Relaxed structures: amorphous C86H8Si6 at 2.314 g/cm³

A learned potential made each cell by melting and quenching, and DFT then relaxed it at 0 K.

A cell of the glass, at a fixed density (C89H8Si6), relaxed in r2SCAN+rVV10:
103
Lattice="9.6327 0 0 0 9.6327 0 0 0 9.6327" pbc="T T T"
C 6.624 2.275 0.015
C 5.115 6.731 0.078
C 9.282 5.547 0.211
C 2.813 2.332 0.297
C 2.727 5.791 0.395
C 7.765 8.551 0.364
C 4.205 2.15 0.582
C 7.892 5.933 0.624
C 0.407 1.985 0.732
C 4.127 5.957 0.727
C 7.394 7.256 0.686
C 6.203 1.014 0.798
C 7.666 2.834 0.997
C 6.765 9.41 0.96
C 1.781 1.793 1.124
C 6.018 7.212 1.226
C 4.851 1.041 1.306
C 7.049 5.155 1.419
C 8.803 2.068 1.468
C 1.92 5.186 1.453
C 0.497 5.363 1.512
C 7.285 3.842 1.909
C 4.644 5.411 1.937
C 5.849 8.615 1.862
C 4.592 9.459 2.036
C 6.019 5.968 2.149
Si 0.288 8.885 2.103
Si 2.012 0.557 2.422
C 2.526 4.507 2.544
C 3.975 4.485 2.724
C 8.525 1.607 2.802
C 9.528 5.274 2.772
C 3.444 9.092 2.82
H 8.586 5.78 2.927
H 6.332 8.519 2.854
C 8.775 0.289 3.117
C 7.361 3.657 3.28
C 1.716 3.921 3.576
C 7.839 2.409 3.736
C 6.24 5.99 3.657
C 0.596 7.993 3.73
C 4.534 3.63 3.784
C 3.171 8.042 3.757
C 0.435 4.547 3.902
C 2.28 2.799 4.224
C 6.858 4.674 4.24
C 3.705 2.67 4.281
C 1.835 7.683 4.28
C 8.431 9.388 4.386
C 5.158 6.345 4.482
C 9.142 8.131 4.645
C 5.572 4.074 4.849
C 4.163 7.446 4.767
C 7.792 2.001 5.087
C 9.456 4.396 5.189
C 4.764 5.231 5.241
H 4.734 8.296 5.172
C 1.743 2.009 5.319
C 7.958 0.621 5.416
C 4.037 1.789 5.377
C 7.907 4.623 5.508
C 1.851 7.111 5.599
C 9.133 7.387 5.841
C 2.786 1.188 5.886
C 3.572 5.318 5.905
C 3.249 6.765 5.893
C 7.487 3.171 6.014
C 5.945 3.251 6.133
C 5.143 1.93 6.152
Si 1.07 3.386 6.33
C 0.697 6.899 6.399
C 7.37 5.774 6.542
C 7.877 7.105 6.544
C 2.783 4.425 6.773
C 7.743 0.044 6.86
C 2.606 0.182 6.857
H 7.972 3.064 6.972
C 7.166 8.244 7.014
H 1.557 9.601 7.05
C 5.388 0.961 7.269
H 2.122 5.124 7.319
C 5.707 4.198 7.376
C 6.203 5.491 7.398
C 3.567 8.968 7.447
C 4.937 9.175 7.369
C 6.791 0.938 7.566
C 5.882 8.117 7.58
C 9.045 0.321 7.691
Si 3.526 7.152 7.74
C 3.401 3.674 7.934
H 4.871 1.406 8.125
C 1.134 2.874 8.174
C 5.377 6.767 8.163
C 4.749 3.662 8.338
C 8.76 1.493 8.393
Si 0.547 6.666 8.413
C 7.349 1.712 8.482
C 2.451 3.02 8.728
C 2.283 6.42 8.873
C 0.218 2.246 8.967
Si 9.382 8.729 9.113
C 5.176 2.871 9.437
H 9.252 4.526 9.431

A cell of the glass, at a fixed density (C90H8Si7), relaxed in r2SCAN+rVV10:
105
Lattice="9.735 0 0 0 9.735 0 0 0 9.735" pbc="T T T"
C 0.075 4.67 0.012
C 1.702 0.034 0.143
C 6.396 7.378 0.057
C 3.748 4.546 0.264
C 9.434 8.221 0.344
C 4.146 0.444 0.416
C 5.055 5.278 0.504
C 9.021 2.395 0.659
H 2.949 2.527 0.692
C 2.429 5.206 0.748
C 0.495 9.254 0.825
C 9.647 3.598 0.941
C 2.928 9.604 0.906
C 6.692 0.673 1.049
C 3.677 3.259 1.03
C 7.334 6.932 1.091
C 5.251 0.719 1.283
C 8.67 7.46 1.356
C 5.789 5.017 1.698
C 9.066 1.496 1.923
C 3.042 8.547 1.892
C 7.582 1.142 2.05
C 6.904 5.871 1.985
H 4.09 8.294 1.959
C 0.217 0.188 2.124
C 4.471 2.951 2.102
C 2.221 5.351 2.144
C 0.434 3.553 2.258
C 4.882 1.578 2.358
C 5.383 4.004 2.648
H 4.912 6.983 2.592
C 9.284 7.219 2.586
C 2.226 7.661 2.56
C 1.236 4.591 2.833
C 9.717 2.454 2.923
C 2.838 6.35 3.139
C 0.836 7.808 3.127
C 7.01 1.109 3.32
C 7.476 5.757 3.291
C 0.604 9.298 3.298
C 4.278 6.693 3.417
C 5.643 1.102 3.458
C 8.643 6.509 3.646
C 5.825 4.095 3.993
C 1.251 4.744 4.19
H 4.008 9.683 4.225
C 6.839 5.042 4.306
C 0.197 2.271 4.383
C 4.995 0.304 4.538
C 2.058 5.994 4.496
C 7.703 0.907 4.557
C 0.973 7.181 4.619
C 4.676 6.867 4.688
C 1.112 9.609 4.653
C 9.336 6.435 4.857
C 1.266 1.288 4.954
C 5.952 8.979 4.98
C 8.759 1.612 5.058
C 0.613 3.677 5.091
H 4.018 3.867 5.055
C 5.062 3.51 5.171
C 5.849 7.611 5.18
C 1.429 8.453 5.413
C 7.147 9.617 5.367
Si 4.77 1.708 5.817
C 7.188 5.528 5.758
Si 3.424 6.214 5.843
C 2.012 1.904 5.922
C 9.192 4.059 5.932
C 6.898 7 5.938
C 8.743 5.46 6.024
C 1.671 3.295 6.139
C 8.708 1.7 6.467
C 7.735 9.217 6.557
C 3.121 1.345 6.651
Si 5.897 4.41 6.712
C 7.742 7.8 6.781
C 8.77 3.082 6.864
Si 2.41 7.872 7.017
C 2.066 4.147 7.138
C 8.201 0.665 7.262
C 4.436 5.488 7.304
C 9.109 5.825 7.542
Si 1.307 5.806 7.764
C 8.648 7.228 7.77
C 3.048 0.8 7.927
H 0.906 0.791 8.025
Si 5.294 2.252 7.952
C 4.14 7.922 7.988
Si 3.638 3.985 8.141
C 8.533 3.34 8.215
C 4.621 6.623 8.227
H 9.294 9.095 8.226
C 4.983 8.96 8.492
C 1.799 0.537 8.586
C 7.857 0.97 8.636
C 4.341 0.606 8.672
C 8.736 4.764 8.674
C 9.217 8.115 8.666
C 8.429 2.24 9.115
H 7.798 5.096 9.149
C 6.233 8.688 9.132
C 5.383 6.402 9.448
C 7.048 0.183 9.472
C 1.308 5.261 9.586

A cell of the glass, at a fixed density (C89H8Si6), relaxed in r2SCAN+rVV10:
103
Lattice="9.6327 0 0 0 9.6327 0 0 0 9.6327" pbc="T T T"
C 6.097 2.012 0.111
C 5.224 6.181 0.192
C 7.18 2.898 0.299
C 0.58 7.323 0.254
H 6.708 8.62 0.441
C 1.784 8.062 0.546
H 3.089 5.772 0.606
C 7.614 9.19 0.584
C 7.958 6.503 0.658
C 0.236 1.073 0.864
C 0.026 3.817 0.853
C 1.451 1.873 1.113
C 9.291 6.714 1.093
C 1.23 3.205 1.398
C 5.655 6.627 1.471
C 2.684 1.326 1.572
C 7.53 3.245 1.628
C 7.039 6.598 1.701
Si 5.375 1.589 1.801
C 1.973 8.603 1.784
C 2.974 0.011 1.892
C 8.682 3.983 1.873
C 8.107 9.381 1.889
C 9.145 0.696 2.042
C 3.671 2.255 2.049
H 3.734 6.892 2.39
C 9.281 6.452 2.518
C 4.77 7.217 2.515
C 6.666 2.649 2.594
C 1.861 3.771 2.552
Si 4.582 9.145 2.722
C 3.235 3.334 2.797
C 7.851 7.015 2.926
C 9.177 4.844 2.974
C 1.398 8.189 2.977
C 7.747 8.522 3.061
C 0.866 6.866 3.225
C 1.029 4.621 3.261
C 9.438 1.245 3.42
H 5.095 6.886 3.506
C 1.567 5.83 3.788
C 7.141 2.45 3.851
C 4.067 3.781 3.89
C 8.614 2.266 4.04
C 1.389 8.964 4.146
C 8.269 5.027 4.2
C 7.598 6.251 4.166
C 0.76 0.619 4.297
C 7.464 8.995 4.304
H 7.434 0.421 4.483
C 2.796 5.967 4.493
C 3.823 4.958 4.583
Si 5.351 2.489 4.748
Si 4.645 0.169 5.009
C 9.103 2.999 5.15
C 2.858 7.158 5.222
C 8.354 4.225 5.342
C 7.074 6.795 5.335
C 1.771 8.189 5.274
C 7.189 8.19 5.481
C 0.841 1.095 5.603
C 0.4 2.355 5.96
Si 4.992 4.969 5.975
C 3.876 7.428 6.18
H 2.763 3.284 6.34
C 6.639 5.791 6.33
C 4.973 3.208 6.52
C 1.248 8.452 6.516
C 4.29 8.744 6.486
C 7.807 4.726 6.67
C 7.356 8.813 6.727
C 1.055 0.265 6.779
C 3.57 2.749 6.825
C 9.013 5.557 7.196
C 4.279 6.358 7.161
C 0.545 2.541 7.359
C 0.785 5.093 7.392
C 6.025 2.901 7.504
C 5.728 6.217 7.464
C 3.35 1.593 7.557
C 7.249 3.611 7.632
C 1.83 6.011 7.604
C 1.395 7.525 7.631
C 7.759 9.284 7.784
C 2.139 0.741 7.88
C 0.686 1.154 8.005
C 0.577 3.729 8.002
C 4.477 9.126 7.998
C 4.523 0.978 8.075
C 3.266 5.925 8.078
C 8.714 6.578 8.081
C 5.616 1.876 8.45
C 0.22 7.324 8.534
H 5.319 8.613 8.46
Si 2.626 8.691 8.657
C 6.19 6.183 8.777
C 7.921 3.449 8.864
C 7.573 6.432 8.977
C 8.265 0.02 9.054
C 9.478 0.733 9.198
C 9.295 3.73 9.171
H 3.989 4.462 9.503
C 3.837 5.559 9.468

A cell of the glass, at a fixed density (C93H10Si6), relaxed in r2SCAN+rVV10:
109
Lattice="9.7601 0 0 0 9.7601 0 0 0 9.7601" pbc="T T T"
H 4.275 2.265 0.102
C 6.725 0.841 0.47
C 9.273 0.257 0.668
H 6.78 1.897 0.733
Si 3.784 5.314 0.671
C 1.179 7.162 0.77
H 2.404 2.07 0.857
C 8.851 2.659 1.275
C 8.667 5.838 1.303
Si 3.134 7.549 1.323
Si 0.81 8.864 1.31
Si 7.133 7.032 1.35
C 9.065 1.33 1.635
C 1.925 2.672 1.615
C 0.439 6.164 1.582
C 2.569 9.313 1.576
C 6.608 9.699 1.62
Si 1.688 4.488 1.675
C 4.96 4.93 2.027
C 6.932 8.63 2.119
C 8.27 3.451 2.235
C 8.356 4.876 2.46
C 5.953 5.969 2.491
H 4.526 2.869 2.684
C 1.546 2.083 2.823
C 5.142 3.761 2.775
C 8.791 0.996 2.936
C 2.887 9.731 2.887
C 4.139 7.68 2.951
C 0.322 6.398 3.058
C 0.272 8.664 3.078
C 7.018 5.151 3.222
C 7.458 2.888 3.277
C 6.38 3.804 3.429
C 5.254 6.974 3.395
C 2.078 0.944 3.531
C 1.016 4.319 3.506
C 9.51 5.157 3.568
C 3.867 8.911 3.579
C 9.263 9.628 3.609
C 7.952 1.717 3.784
C 0.898 2.902 3.767
C 0.404 7.483 3.852
H 1.71 4.732 4.256
C 7.463 5.595 4.551
C 4.671 9.403 4.63
C 5.797 7.307 4.668
C 8.756 5.403 4.833
C 2 1.375 4.926
C 8.785 9.647 4.934
C 4.452 0.936 5.198
C 8.127 1.231 5.195
C 0.825 2.371 5.162
C 5.666 8.595 5.229
C 6.566 6.303 5.371
C 0.142 7.489 5.401
C 3.218 1.567 5.576
H 1.251 3.183 5.738
C 5.505 1.654 5.75
C 9.171 2.192 5.834
C 9.035 8.633 5.768
C 9.34 6.089 6.009
C 6.898 1.368 6.127
C 1.491 7.554 6.109
C 1.994 6.233 6.338
C 3.585 2.681 6.471
C 5.011 2.706 6.528
C 0.839 5.472 6.537
C 6.637 6.158 6.722
C 8.51 2.97 6.828
Si 6.686 9.319 6.783
C 3.301 5.975 6.895
C 2.045 8.534 6.9
C 7.188 2.516 7.023
C 4.167 7.096 7.099
C 2.894 3.59 7.21
C 8.613 8.767 7.154
C 8.075 5.734 7.262
C 3.431 8.309 7.298
C 5.996 3.204 7.42
C 0.623 4.401 7.369
C 5.573 6.958 7.444
C 8.904 4.222 7.58
C 3.593 4.809 7.574
H 8.568 7.801 7.641
C 1.292 9.615 7.555
C 1.585 3.45 7.78
C 9.67 9.598 7.831
C 4.057 9.299 7.997
C 2.062 0.943 8.148
C 1.272 2.181 8.332
C 3.42 0.716 8.465
C 6.037 7.818 8.482
C 5.431 9.175 8.482
C 5.668 3.991 8.588
C 4.497 4.694 8.725
C 7.936 6.237 8.711
C 9.208 0.717 8.894
C 0.023 2.008 8.906
C 8.865 4.187 9.08
C 7.066 7.219 9.246
C 4.409 1.348 9.308
H 7.792 8.989 9.271
C 5.548 0.594 9.362
H 6.332 3.909 9.447
H 1.249 6.89 9.469
C 8.011 0.233 9.617
C 9.19 3.028 9.711
C 8.506 5.388 9.655
